Relaxed structures from a DFT study of Ge on Sn's site in free-standing monolayer 1T-SnS2

They can include metastable forms and reference structures, such as a clean host or a free molecule. Learned potentials proposed many of the starting structures, and made any amorphous part.

A slab (GeS72Sn35, charge -2, net moment 2 μB), relaxed in r2SCAN+rVV10:
108
Lattice="21.931 0 0 -10.9655 18.9928 0 0 0 19" pbc="T T F"
S 12.803 1.048 8.028
S 5.46 1.05 8.033
S 9.129 1.056 8.031
S 16.473 1.054 8.029
S 0.008 4.212 8.032
S 3.632 4.199 8.033
S 7.31 4.211 8.026
S 10.96 4.216 8.024
S 14.635 4.21 8.023
S 18.291 4.198 8.03
S -1.824 7.392 8.036
S 1.826 7.386 8.036
S 5.472 7.391 8.03
S 9.14 7.387 8.022
S 12.792 7.394 8.023
S 16.461 7.385 8.027
S -3.647 10.547 8.038
S 3.659 10.547 8.037
S -0.005 10.551 8.043
S 7.302 10.557 8.029
S 10.972 10.553 8.024
S 14.618 10.558 8.03
S -5.485 13.731 8.038
S -1.824 13.718 8.042
S 1.823 13.724 8.043
S 5.484 13.722 8.034
S 9.144 13.749 8.031
S 12.788 13.744 8.031
S -7.309 16.881 8.035
S -3.666 16.877 8.039
S 0.005 16.874 8.038
S 3.653 16.875 8.036
S 7.32 16.877 8.031
S 1.757 1.024 8.062
S 20.176 1.015 8.056
S 10.959 16.959 8.06
Ge 0.001 0.001 9.504
Sn 3.607 0.002 9.504
Sn 7.289 0.002 9.501
Sn 10.965 0.001 9.499
Sn 14.642 0 9.497
Sn 18.324 -0.001 9.498
Sn -1.803 3.124 9.499
Sn 1.804 3.126 9.501
Sn 5.469 3.159 9.496
Sn 9.133 3.163 9.492
Sn 12.799 3.162 9.49
Sn 16.464 3.157 9.491
Sn -3.645 6.313 9.497
Sn 0.001 6.316 9.507
Sn 3.646 6.314 9.499
Sn 7.305 6.329 9.492
Sn 10.966 6.331 9.488
Sn 14.627 6.328 9.489
Sn -5.483 9.497 9.498
Sn -1.828 9.492 9.508
Sn 1.828 9.492 9.509
Sn 5.483 9.497 9.499
Sn 9.137 9.502 9.49
Sn 12.793 9.503 9.49
Sn -7.323 12.681 9.499
Sn -3.662 12.666 9.509
Sn -0.001 12.663 9.512
Sn 3.66 12.665 9.508
Sn 7.32 12.68 9.497
Sn 10.964 12.678 9.494
Sn -5.498 15.837 9.508
Sn -1.834 15.832 9.51
Sn 1.832 15.831 9.508
Sn 5.496 15.835 9.506
Sn -9.164 15.87 9.502
Sn 9.161 15.869 9.5
S 0.006 2.034 10.943
S -9.212 17.98 10.946
S 9.21 17.972 10.941
S 3.645 2.117 10.972
S 7.312 2.118 10.965
S 10.96 2.12 10.962
S 14.631 2.117 10.961
S 18.274 2.114 10.967
S 1.822 5.245 10.969
S -1.824 5.251 10.969
S 5.481 5.273 10.966
S 9.142 5.271 10.958
S 12.79 5.276 10.957
S 16.45 5.264 10.961
S -3.653 8.436 10.967
S -0.007 8.442 10.976
S 3.663 8.437 10.968
S 7.306 8.448 10.962
S 10.97 8.444 10.957
S 14.612 8.447 10.96
S -5.497 11.609 10.969
S -1.828 11.6 10.977
S 1.825 11.607 10.978
S 5.494 11.603 10.968
S 9.139 11.608 10.964
S 12.789 11.601 10.963
S -7.326 14.795 10.97
S -3.67 14.784 10.977
S 0.005 14.778 10.977
S 3.654 14.783 10.975
S 7.333 14.795 10.968
S 10.957 14.782 10.97
S -5.507 17.939 10.972
S -1.838 17.946 10.971
S 1.837 17.939 10.968
S 5.505 17.944 10.968

A slab (GeS72Sn35, charge +2), relaxed in HSE06:
108
Lattice="21.9573 0 0 -10.9787 19.0156 0 0 0 19" pbc="T T F"
S 16.455 1.009 7.804
S 20.297 1.007 7.85
S 12.687 1.103 7.782
S 14.617 4.242 7.845
S 18.305 4.246 7.813
S 1.866 1.047 7.854
S 9.12 1.052 7.947
S 0.035 4.224 7.88
S 3.673 4.236 7.905
S 7.315 4.24 7.92
S 10.95 4.258 7.888
S -1.826 7.421 7.928
S 1.826 7.408 7.949
S 5.48 7.406 7.943
S 9.144 7.419 7.936
S 12.799 7.435 7.931
S 16.46 7.44 7.917
S 5.49 1.052 7.962
S -3.671 10.606 8.005
S -0.004 10.597 8.006
S 3.646 10.584 8.001
S 7.315 10.564 7.975
S 10.976 10.615 8.007
S 14.616 10.634 8.016
S -1.836 13.753 8.048
S 7.305 16.816 8.043
S -3.677 16.902 8.04
S 0.021 16.894 8.025
S -5.521 13.767 8.067
S 1.846 13.767 8.065
S 5.481 13.754 8.07
S 9.156 13.789 8.08
S 12.75 13.833 8.112
S -7.369 16.907 8.067
S 3.782 16.893 8.116
S 10.811 17.115 8.287
Sn 14.454 0.114 9.126
Sn 18.38 0.077 9.101
Ge 0.293 0.171 9.191
Sn -1.824 3.183 9.247
Sn 16.467 3.213 9.242
Sn 1.86 3.207 9.335
Sn 12.778 3.223 9.301
Sn -3.663 6.359 9.333
Sn 14.635 6.372 9.342
Sn 3.718 0.011 9.447
Sn 7.319 0.013 9.445
Sn 10.926 0.009 9.401
Sn 5.503 3.192 9.378
Sn 9.139 3.191 9.369
Sn 3.655 6.345 9.388
Sn 7.318 6.35 9.386
Sn -0.007 6.356 9.373
Sn 10.975 6.359 9.371
Sn -5.499 9.535 9.431
Sn -1.84 9.524 9.433
Sn 1.816 9.51 9.437
Sn 5.469 9.485 9.426
Sn 9.156 9.495 9.424
Sn 12.803 9.529 9.433
Sn 7.305 12.591 9.465
Sn -7.338 12.713 9.522
Sn -3.671 12.691 9.5
Sn -0.011 12.686 9.495
Sn 3.648 12.655 9.504
Sn 10.964 12.681 9.522
Sn 1.824 15.849 9.53
Sn -5.498 15.857 9.519
Sn -1.84 15.851 9.494
Sn 5.538 15.755 9.621
Sn 9.028 15.766 9.642
Sn -9.177 15.907 9.597
S 18.284 2.078 10.642
S -0.048 1.909 10.679
S 14.681 2.052 10.685
S 3.631 2.145 10.82
S 7.32 2.142 10.85
S 11.011 2.137 10.793
S -1.835 5.218 10.768
S 1.795 5.243 10.826
S 5.48 5.282 10.833
S 9.158 5.284 10.825
S 12.833 5.266 10.794
S 16.47 5.253 10.756
S -3.666 8.421 10.847
S -9.244 18.142 10.834
S 1.903 18.055 10.824
S -0.016 8.428 10.866
S 3.637 8.417 10.872
S 7.315 8.436 10.86
S 10.988 8.431 10.864
S 14.636 8.44 10.854
S -5.501 11.622 10.935
S -1.838 11.613 10.927
S 1.817 11.609 10.931
S 5.47 11.558 10.919
S 9.145 11.573 10.922
S 12.793 11.634 10.946
S -5.489 17.998 10.936
S -1.818 17.993 10.909
S 7.298 14.569 11.037
S -7.339 14.838 10.999
S -3.665 14.807 10.958
S -0.006 14.812 10.959
S 3.653 14.802 10.998
S 10.923 14.864 11.03
S 6.105 17.742 11.218
S 8.202 17.829 11.189

A slab (GeS72Sn35, charge +1, net moment 1 μB), relaxed in HSE06:
108
Lattice="21.9573 0 0 -10.9787 19.0156 0 0 0 19" pbc="T T F"
S 5.466 1.04 8.026
S -0.021 4.203 8.022
S 3.645 4.199 7.994
S 7.331 4.219 8.019
S -1.841 7.379 8.027
S 1.82 7.387 7.999
S 5.495 7.391 8.004
S 9.165 7.396 8.04
S -3.67 10.563 8.038
S -0.002 10.565 8.013
S 3.664 10.576 8.015
S 7.331 10.579 8.035
S -1.834 13.744 8.037
S 1.841 13.752 8.04
S -7.333 16.901 8.05
S 1.715 0.981 8.073
S 16.503 1.046 8.099
S 20.229 0.981 8.115
S 9.149 1.052 8.059
S 12.824 1.055 8.088
S 10.989 4.225 8.066
S 14.643 4.219 8.082
S 18.303 4.191 8.063
S 12.812 7.396 8.07
S 16.463 7.384 8.06
S 10.987 10.57 8.056
S 14.631 10.571 8.062
S -5.502 13.741 8.053
S 5.503 13.763 8.059
S 9.161 13.768 8.063
S 12.797 13.758 8.059
S -3.669 16.905 8.052
S 0.007 16.913 8.063
S 3.683 16.917 8.086
S 7.334 16.924 8.092
S 10.974 17.023 8.108
Sn 1.809 3.138 9.443
Sn 5.482 3.165 9.443
Sn 3.65 6.328 9.433
Sn 7.304 0 9.504
Sn 10.979 0.003 9.526
Sn -1.815 3.143 9.512
Sn 9.148 3.168 9.502
Sn 12.81 3.168 9.532
Sn 16.472 3.166 9.531
Sn -3.653 6.324 9.497
Sn 0 6.332 9.467
Sn 7.316 6.337 9.462
Sn 10.978 6.336 9.521
Sn 14.64 6.334 9.527
Sn -5.49 9.506 9.504
Sn -1.827 9.503 9.467
Sn 1.831 9.504 9.456
Sn 5.488 9.508 9.458
Sn 9.148 9.511 9.492
Sn 12.807 9.511 9.525
Sn -7.329 12.693 9.512
Sn -3.663 12.68 9.485
Sn 0.003 12.676 9.467
Sn 3.662 12.678 9.487
Sn 7.328 12.69 9.496
Sn 10.98 12.688 9.504
Sn -9.165 15.876 9.511
Sn -5.499 15.852 9.512
Sn -1.832 15.851 9.5
Sn 1.833 15.85 9.513
Sn 9.173 15.877 9.531
Ge -10.972 19.006 9.51
Sn -7.356 19.011 9.484
Sn 14.65 0.004 9.551
Sn 18.332 0.002 9.574
Sn 5.496 15.852 9.553
S 0.013 1.992 10.898
S 3.64 2.116 10.913
S 7.291 2.12 10.933
S -1.806 5.269 10.943
S 1.824 5.255 10.899
S 5.467 5.275 10.902
S 9.125 5.284 10.945
S -3.645 8.449 10.941
S 0.006 8.447 10.912
S 3.654 8.437 10.898
S 7.304 8.448 10.924
S -5.487 11.628 10.95
S -1.826 11.617 10.927
S 1.826 11.611 10.921
S 5.49 11.617 10.93
S -3.661 14.788 10.949
S -0.004 14.777 10.948
S -9.25 18.026 10.911
S -5.52 17.969 10.948
S 9.268 18.022 10.943
S 10.967 2.115 10.97
S 14.646 2.116 10.991
S 18.319 2.122 10.987
S 12.806 5.284 10.977
S 16.485 5.285 10.971
S 10.967 8.456 10.961
S 14.644 8.455 10.966
S 9.146 11.626 10.951
S 12.805 11.632 10.962
S -7.332 14.813 10.961
S 3.654 14.777 10.968
S 7.338 14.801 10.975
S 10.984 14.801 10.968
S -1.843 17.957 10.958
S 1.829 17.951 10.981
S 5.51 17.958 11.006

A slab (GeS72Sn35, charge +1, net moment 1 μB), relaxed in HSE06:
108
Lattice="21.9573 0 0 -10.9787 19.0156 0 0 0 19" pbc="T T F"
S 19.769 1.202 7.831
S 2.176 1.023 7.915
S 16.296 1.07 8.039
S 0.026 4.181 8
S 18.171 4.326 7.998
S -10.367 18.745 7.98
S 5.608 1.056 8.143
S 3.708 4.21 8.051
S 7.356 4.233 8.134
S 14.576 4.253 8.121
S -1.847 7.399 8.068
S 1.835 7.382 8.075
S 5.501 7.393 8.099
S 9.152 7.401 8.136
S 12.787 7.41 8.143
S 16.425 7.431 8.114
S -3.663 10.562 8.128
S 0.001 10.561 8.121
S 3.657 10.565 8.127
S 7.312 10.568 8.121
S 10.962 10.569 8.129
S 14.633 10.562 8.128
S -5.466 13.733 8.134
S 12.807 13.66 8.071
S 3.657 16.897 8.14
S -7.169 16.95 8.114
S 9.183 1.06 8.179
S 12.763 1.063 8.161
S 10.97 4.235 8.163
S -1.815 13.731 8.155
S 1.833 13.728 8.153
S 5.497 13.736 8.168
S 9.133 13.796 8.176
S 7.429 16.833 8.181
S -3.598 16.908 8.176
S 0.018 16.906 8.176
Sn 18.228 0.106 9.346
Sn 20.008 3.147 9.281
Sn 1.861 3.203 9.467
Sn 16.419 3.197 9.518
Sn -0.022 6.316 9.478
Sn 3.664 6.334 9.522
Sn 18.265 6.345 9.522
Sn -9.058 15.83 9.488
Sn 7.396 0.007 9.638
Sn 10.996 0.009 9.64
Sn 14.606 0.024 9.586
Sn 5.542 3.184 9.564
Sn 9.168 3.181 9.628
Sn 12.794 3.184 9.616
Sn 7.327 6.346 9.578
Sn 10.976 6.35 9.609
Sn 14.621 6.357 9.589
Sn -1.832 9.491 9.557
Sn 1.817 9.487 9.558
Sn 5.473 9.488 9.565
Sn 9.146 9.504 9.583
Sn 12.804 9.515 9.59
Sn 16.461 9.506 9.584
Sn 7.283 12.621 9.6
Sn -7.308 12.662 9.558
Sn -3.645 12.659 9.59
Sn 0 12.659 9.597
Sn 3.639 12.661 9.602
Sn 10.989 12.669 9.564
Sn -5.425 15.829 9.594
Sn -1.799 15.834 9.625
Sn 1.824 15.838 9.608
Sn 5.438 15.855 9.596
Sn -7.146 19.007 9.616
Sn 8.971 15.694 9.825
Ge -10.799 18.959 10.183
S 0.008 2.048 10.855
S 18.287 2.125 10.903
S -1.82 5.167 10.871
S 1.806 5.242 10.944
S 9.292 17.998 10.915
S 3.667 2.147 10.962
S 14.647 2.133 11.034
S 5.474 5.291 11.002
S 16.463 5.282 11.002
S -3.65 8.42 11.009
S -0.009 8.395 10.983
S 3.641 8.418 11.002
S 7.303 8.459 11.025
S 10.97 8.475 11.047
S 14.629 8.466 11.045
S -5.493 11.621 11.032
S -1.826 11.589 11.037
S 1.823 11.587 11.04
S 5.467 11.591 11.047
S 9.14 11.636 11.027
S 12.805 11.644 11.029
S -7.327 14.801 11.001
S 10.933 14.8 11.029
S 5.585 18 10.957
S 7.332 2.132 11.071
S 10.988 2.128 11.089
S 9.139 5.305 11.058
S 12.804 5.303 11.058
S -3.645 14.768 11.063
S 0.013 14.768 11.068
S 3.649 14.787 11.059
S -5.424 17.945 11.092
S -1.79 17.95 11.096
S 1.868 17.954 11.068
S 7.192 14.745 11.169
S -9.025 18.069 11.163

A slab (GeS72Sn35), relaxed in HSE06:
108
Lattice="21.9573 0 0 -10.9787 19.0156 0 0 0 19" pbc="T T F"
S 16.488 1.048 8.041
S 5.467 1.052 8.032
S 9.145 1.052 8.05
S -0.001 4.217 8.033
S 3.645 4.209 8.033
S 7.316 4.224 8.039
S 10.978 4.223 8.045
S 14.64 4.221 8.038
S 18.312 4.205 8.032
S -1.826 7.391 8.048
S 9.146 7.396 8.044
S 12.807 7.394 8.039
S 16.473 7.391 8.041
S 10.975 10.568 8.037
S 14.637 10.571 8.04
S -5.491 13.739 8.047
S 9.151 13.755 8.041
S 12.797 13.757 8.031
S -7.328 16.907 8.033
S 7.323 16.905 8.044
S 1.721 0.994 8.065
S 20.231 0.993 8.071
S 12.814 1.05 8.055
S 1.827 7.393 8.052
S 5.483 7.395 8.05
S -3.656 10.566 8.053
S 0.002 10.565 8.065
S 3.657 10.567 8.067
S 7.316 10.573 8.055
S -1.828 13.734 8.065
S 1.831 13.734 8.074
S 5.488 13.737 8.063
S -3.663 16.902 8.051
S 0.002 16.899 8.066
S 3.662 16.9 8.063
S 10.974 17.024 8.071
Sn 3.618 0.001 9.475
Sn 7.301 0 9.492
Sn 10.977 -0.001 9.508
Sn 14.654 0 9.504
Sn 18.337 0 9.486
Ge 21.955 0 9.475
Sn -1.81 3.134 9.477
Sn 1.81 3.134 9.475
Sn 5.479 3.163 9.478
Sn 9.145 3.167 9.492
Sn 12.811 3.167 9.493
Sn 16.477 3.163 9.479
Sn -3.651 6.324 9.487
Sn 0 6.326 9.497
Sn 3.651 6.324 9.493
Sn 7.315 6.336 9.492
Sn 10.978 6.338 9.491
Sn 14.641 6.336 9.485
Sn -5.49 9.508 9.493
Sn -1.83 9.504 9.507
Sn 1.829 9.503 9.514
Sn 5.488 9.507 9.508
Sn 9.148 9.511 9.492
Sn 12.808 9.512 9.484
Sn -7.328 12.692 9.486
Sn -3.664 12.679 9.507
Sn -0.001 12.676 9.522
Sn 3.661 12.678 9.523
Sn 7.327 12.691 9.504
Sn 10.978 12.688 9.478
Sn -1.834 15.848 9.514
Sn 1.831 15.847 9.523
Sn -9.17 15.881 9.478
Sn -5.5 15.852 9.495
Sn 5.497 15.851 9.509
Sn 9.169 15.88 9.487
S 0 1.986 10.882
S 3.645 2.105 10.925
S 7.306 2.112 10.937
S 10.978 2.116 10.947
S 14.65 2.114 10.942
S 18.31 2.107 10.929
S 1.818 5.249 10.937
S -1.821 5.251 10.935
S 5.482 5.272 10.937
S 9.146 5.281 10.941
S 12.812 5.282 10.939
S 16.475 5.274 10.932
S -3.661 8.439 10.943
S 7.322 8.449 10.947
S 10.98 8.455 10.938
S 14.637 8.451 10.936
S -5.501 11.626 10.943
S 9.156 11.631 10.941
S 12.805 11.631 10.931
S -7.341 14.813 10.935
S 7.34 14.813 10.948
S 10.98 14.802 10.93
S -9.259 18.023 10.882
S -5.524 17.966 10.936
S 5.52 17.966 10.948
S 9.259 18.023 10.89
S -0.003 8.439 10.954
S 3.657 8.437 10.953
S -1.837 11.617 10.961
S 1.829 11.617 10.969
S 5.499 11.624 10.96
S -3.672 14.794 10.953
S -0.004 14.792 10.968
S 3.668 14.795 10.967
S -1.843 17.965 10.952
S 1.838 17.966 10.96

A slab (GeS72Sn35, charge -1, net moment 1 μB), relaxed in HSE06:
108
Lattice="21.9573 0 0 -10.9787 19.0156 0 0 0 19" pbc="T T F"
S 5.476 1.052 8.049
S 9.149 1.052 8.049
S -0.002 4.234 8.048
S 7.316 4.224 8.048
S 10.98 4.222 8.048
S 9.147 7.396 8.049
S 10.979 10.567 8.049
S -7.313 16.899 8.038
S -3.656 16.894 8.048
S 7.313 16.9 8.045
S 1.81 1.046 8.053
S 20.141 1.05 8.056
S 12.811 1.052 8.053
S 16.483 1.052 8.059
S 3.647 4.218 8.054
S 14.643 4.224 8.054
S 18.31 4.217 8.061
S -1.824 7.4 8.061
S 1.823 7.401 8.059
S 5.484 7.397 8.055
S 12.813 7.396 8.051
S 16.474 7.395 8.059
S -3.654 10.564 8.061
S 0 10.565 8.066
S 3.655 10.566 8.061
S 7.315 10.567 8.054
S 14.643 10.565 8.054
S -5.48 13.733 8.051
S -1.826 13.73 8.06
S 1.828 13.731 8.062
S 5.481 13.735 8.055
S 9.15 13.747 8.053
S 12.807 13.746 8.051
S 0.002 16.898 8.054
S 3.658 16.896 8.054
S 10.978 16.922 8.051
Sn 3.607 -0.001 9.494
Sn 7.3 0 9.495
Sn 10.979 0 9.5
Sn 14.659 0 9.503
Sn 18.352 -0.001 9.505
Sn -1.802 3.122 9.507
Sn 1.802 3.123 9.5
Sn 5.473 3.159 9.496
Sn 9.143 3.166 9.495
Sn 12.815 3.166 9.499
Sn 16.485 3.159 9.505
Sn -3.649 6.321 9.509
Sn 0.001 6.319 9.51
Sn 3.65 6.321 9.504
Sn 7.314 6.335 9.498
Sn 10.979 6.338 9.495
Sn 14.644 6.335 9.503
Sn -5.489 9.507 9.506
Sn -1.829 9.501 9.513
Sn 1.83 9.501 9.513
Sn 5.49 9.508 9.505
Sn 9.149 9.514 9.498
Sn 12.809 9.514 9.499
Sn -7.328 12.694 9.499
Sn -3.664 12.68 9.507
Sn 0.001 12.677 9.514
Sn 3.666 12.68 9.509
Sn 7.329 12.694 9.502
Sn 10.979 12.696 9.497
Sn -1.835 15.849 9.503
Sn 1.836 15.85 9.507
Sn -9.174 15.892 9.496
Sn -5.505 15.856 9.497
Sn 5.506 15.856 9.504
Sn 9.175 15.893 9.499
Ge -10.976 19.012 9.493
S 0.003 2.095 10.947
S 7.32 2.119 10.945
S 10.977 2.116 10.947
S 5.498 5.278 10.949
S 9.151 5.282 10.944
S 12.806 5.283 10.947
S 7.324 8.448 10.949
S 10.979 8.449 10.945
S 9.156 11.616 10.949
S 12.803 11.617 10.948
S -7.329 14.8 10.943
S 7.331 14.799 10.947
S -9.161 17.966 10.942
S -5.502 17.964 10.94
S -1.832 17.964 10.946
S 5.503 17.963 10.949
S 9.168 17.969 10.944
S 3.665 2.113 10.953
S 14.636 2.12 10.953
S 18.294 2.114 10.962
S -1.826 5.267 10.955
S 1.83 5.266 10.951
S 16.46 5.279 10.956
S -3.663 8.448 10.958
S 0.001 8.447 10.961
S 3.664 8.447 10.955
S 14.634 8.45 10.951
S -5.494 11.621 10.952
S -1.833 11.621 10.96
S 1.834 11.62 10.961
S 5.495 11.62 10.953
S -3.664 14.794 10.951
S -0.001 14.795 10.956
S 3.664 14.793 10.955
S 10.981 14.784 10.953
S 1.83 17.964 10.951

A slab (GeS72Sn35, charge -2), relaxed in HSE06:
108
Lattice="21.9573 0 0 -10.9787 19.0156 0 0 0 19" pbc="T T F"
S 1.936 1.118 8.008
S 20.021 1.118 8.008
S 0 4.244 8.029
S -1.827 7.407 8.037
S 1.827 7.408 8.038
S -3.661 10.564 8.04
S 0 10.567 8.034
S 3.661 10.564 8.041
S -5.477 13.73 8.037
S -1.827 13.733 8.034
S 1.828 13.732 8.034
S 5.477 13.73 8.038
S 10.979 16.78 8.008
S -7.303 16.893 8.029
S -3.65 16.894 8.038
S 0 16.904 8.041
S 3.65 16.894 8.038
S 7.303 16.893 8.029
S 5.502 1.055 8.065
S 9.157 1.059 8.06
S 12.801 1.059 8.06
S 16.456 1.055 8.065
S 3.665 4.237 8.065
S 7.322 4.227 8.07
S 10.979 4.226 8.074
S 14.635 4.227 8.07
S 18.293 4.237 8.065
S 5.496 7.4 8.06
S 9.149 7.395 8.074
S 12.808 7.395 8.073
S 16.461 7.4 8.059
S 7.318 10.556 8.06
S 10.979 10.561 8.07
S 14.639 10.556 8.059
S 9.141 13.724 8.065
S 12.816 13.724 8.065
Ge 0 0 9.5
Sn 3.599 0 9.501
Sn 7.303 0 9.502
Sn 10.979 0 9.502
Sn 14.654 0 9.502
Sn 18.358 0 9.501
Sn -1.8 3.117 9.5
Sn 1.8 3.117 9.501
Sn 5.466 3.156 9.515
Sn 9.141 3.165 9.52
Sn 12.816 3.165 9.519
Sn 16.491 3.156 9.515
Sn -3.651 6.324 9.501
Sn 0 6.312 9.488
Sn 3.651 6.324 9.502
Sn 7.312 6.334 9.519
Sn 10.979 6.339 9.523
Sn 14.645 6.334 9.519
Sn -5.489 9.508 9.501
Sn -1.829 9.499 9.484
Sn 1.829 9.499 9.484
Sn 5.489 9.508 9.502
Sn 9.149 9.516 9.519
Sn 12.808 9.516 9.519
Sn -7.327 12.691 9.501
Sn -3.667 12.682 9.484
Sn 0 12.677 9.48
Sn 3.667 12.682 9.485
Sn 7.327 12.691 9.502
Sn 10.979 12.704 9.515
Sn -9.179 15.899 9.501
Sn -5.513 15.86 9.488
Sn -1.837 15.85 9.485
Sn 1.837 15.85 9.485
Sn 5.513 15.86 9.488
Sn 9.179 15.899 9.501
S -1.837 5.291 10.937
S 1.837 5.291 10.938
S -3.66 8.459 10.943
S 0 8.454 10.933
S 3.66 8.459 10.944
S -5.483 11.616 10.943
S -1.83 11.621 10.93
S 1.83 11.621 10.93
S 5.483 11.616 10.944
S -7.315 14.779 10.937
S -3.657 14.788 10.933
S 0 14.79 10.93
S 3.657 14.789 10.934
S 7.315 14.779 10.938
S -5.478 17.96 10.938
S -1.822 17.956 10.944
S 1.822 17.956 10.944
S 5.478 17.961 10.938
S 3.676 2.122 10.973
S 7.329 2.121 10.966
S 10.979 2.112 10.964
S 14.629 2.121 10.966
S 18.282 2.122 10.973
S 0 2.233 10.992
S 5.501 5.286 10.966
S 9.151 5.283 10.97
S 12.806 5.283 10.969
S 16.456 5.286 10.965
S 10.979 8.449 10.969
S 7.318 8.452 10.963
S 14.639 8.452 10.963
S 9.152 11.608 10.966
S 12.806 11.608 10.965
S 10.979 14.771 10.973
S -9.045 17.899 10.992
S 9.044 17.899 10.992

A slab (GeS72Sn35, charge +2), relaxed in rev-vdW-DF2:
108
Lattice="22.0974 0 0 -11.0487 19.1369 0 0 0 19" pbc="T T F"
S 19.935 1.2 7.765
S 2.138 0.924 7.875
S 16.401 1.089 7.909
S 0.029 4.184 7.925
S 18.298 4.358 7.893
S 12.828 1.073 8.034
S 3.715 4.19 7.973
S 7.386 4.245 8.027
S 11.03 4.266 8.04
S 14.664 4.292 7.997
S -1.854 7.445 7.981
S 1.847 7.417 7.984
S 5.531 7.432 7.995
S 9.211 7.46 8.02
S 12.871 7.478 8.033
S 16.53 7.499 8.018
S 0 10.627 8.037
S 3.686 10.63 8.023
S 7.377 10.651 8.016
S 11.06 10.671 8.031
S 5.541 13.829 8.048
S 3.666 17.009 8.008
S 7.456 16.972 8.016
S -10.482 18.75 7.981
S 5.612 1.02 8.079
S 9.217 1.053 8.081
S -3.688 10.646 8.073
S 14.725 10.683 8.076
S -1.843 13.819 8.102
S 1.842 13.813 8.051
S 9.237 13.906 8.072
S -3.671 16.999 8.143
S -0.007 17.01 8.079
S -5.512 13.839 8.166
S 12.917 13.941 8.152
S -7.354 16.946 8.221
Sn 20.123 3.176 9.232
Sn 18.32 0.122 9.266
Sn 1.855 3.21 9.442
Sn 16.511 3.229 9.432
Sn -0.021 6.354 9.432
Sn 14.687 0.033 9.485
Sn 5.571 3.199 9.51
Sn 9.223 3.204 9.547
Sn 12.868 3.21 9.523
Sn 3.684 6.367 9.465
Sn 7.373 6.387 9.499
Sn 11.042 6.394 9.521
Sn 14.71 6.401 9.511
Sn 18.382 6.386 9.461
Sn -1.833 9.544 9.516
Sn 1.836 9.544 9.5
Sn 5.51 9.549 9.495
Sn 9.207 9.572 9.506
Sn 12.888 9.574 9.536
Sn 3.668 12.742 9.529
Sn 7.329 12.717 9.529
Sn 11.062 12.752 9.516
Sn 1.838 15.942 9.532
Sn 5.46 15.964 9.496
Sn 7.448 0.008 9.607
Sn 11.063 0.013 9.567
Sn -5.518 9.557 9.55
Sn -7.318 12.716 9.62
Sn -3.642 12.726 9.606
Sn 0.014 12.736 9.552
Sn -1.794 15.931 9.599
Sn -7.194 19.135 9.622
Sn -5.413 15.919 9.682
Sn 9.005 15.856 9.675
Sn -8.983 15.866 9.811
Ge -10.959 19.057 10.2
S 0.002 2.036 10.888
S 18.384 2.145 10.864
S -1.83 5.193 10.858
S 1.815 5.266 10.935
S 5.613 18.114 10.897
S 9.248 18.111 10.936
S 11.053 2.148 11.041
S 3.669 2.152 10.978
S 7.37 2.151 11.049
S 14.733 2.15 10.975
S 5.507 5.321 10.973
S 9.194 5.344 11.01
S 12.877 5.341 11.007
S 16.559 5.316 10.962
S 0.004 8.442 10.97
S -3.663 8.459 11
S 3.673 8.469 10.974
S 7.357 8.523 10.984
S 11.032 8.54 11.008
S 14.718 8.521 11.023
S -1.806 11.647 11.05
S 1.854 11.659 11.016
S 5.514 11.675 11.009
S 9.208 11.742 11
S 12.869 11.731 11.046
S 3.69 14.888 11.012
S 11.033 15.02 10.987
S 1.884 18.073 11.019
S -5.497 11.657 11.088
S -3.611 14.852 11.13
S 0.042 14.863 11.055
S 7.276 14.865 11.097
S -5.472 18.071 11.144
S -1.797 18.068 11.087
S -7.266 14.825 11.235
S -9.152 18.1 11.198
